Relaxed crystal structures

Mo2C (P-3m1), relaxed in r2SCAN:
{"group": "P-3m1", "cell": {"a": 3.052, "c": 4.644}, "sites": [["Mo", "2d", "1/3", "2/3", 0.2505], ["C", "1a", 0, 0, 0]]}

Re3C (P-3m1), relaxed in r2SCAN:
{"group": "P-3m1", "cell": {"a": 2.827, "c": 14.261}, "sites": [["Re", "2d", "1/3", "2/3", 0.0746], ["C", "2d", "2/3", "1/3", 0.174], ["Re", "2d", "1/3", "2/3", 0.2706], ["Re", "2d", "2/3", "1/3", 0.4232]]}

Re5OsC2 (P-3m1), relaxed in r2SCAN:
{"group": "P-3m1", "cell": {"a": 2.826, "c": 14.208}, "sites": [["Os", "1a", 0, 0, 0], ["Re", "2d", "1/3", "2/3", 0.1522], ["C", "2c", 0, 0, 0.2486], ["Re", "2d", "1/3", "2/3", 0.3472], ["Re", "1b", 0, 0, 0.5]]}

Re5OsC2 (P-6m2), relaxed in r2SCAN:
{"group": "P-6m2", "cell": {"a": 2.827, "c": 14.162}, "sites": [["Os", "1a", 0, 0, 0], ["Re", "2h", "1/3", "2/3", 0.1507], ["C", "2g", 0, 0, 0.2487], ["Re", "2h", "1/3", "2/3", 0.3469], ["Re", "1b", 0, 0, 0.5]]}

Re2OsC (P-3m1), relaxed in r2SCAN:
{"group": "P-3m1", "cell": {"a": 2.81, "c": 14.309}, "sites": [["Re", "2d", "1/3", "2/3", 0.0786], ["C", "2c", 0, 0, 0.1755], ["Re", "2d", "1/3", "2/3", 0.2737], ["Os", "2d", "2/3", "1/3", 0.4258]]}
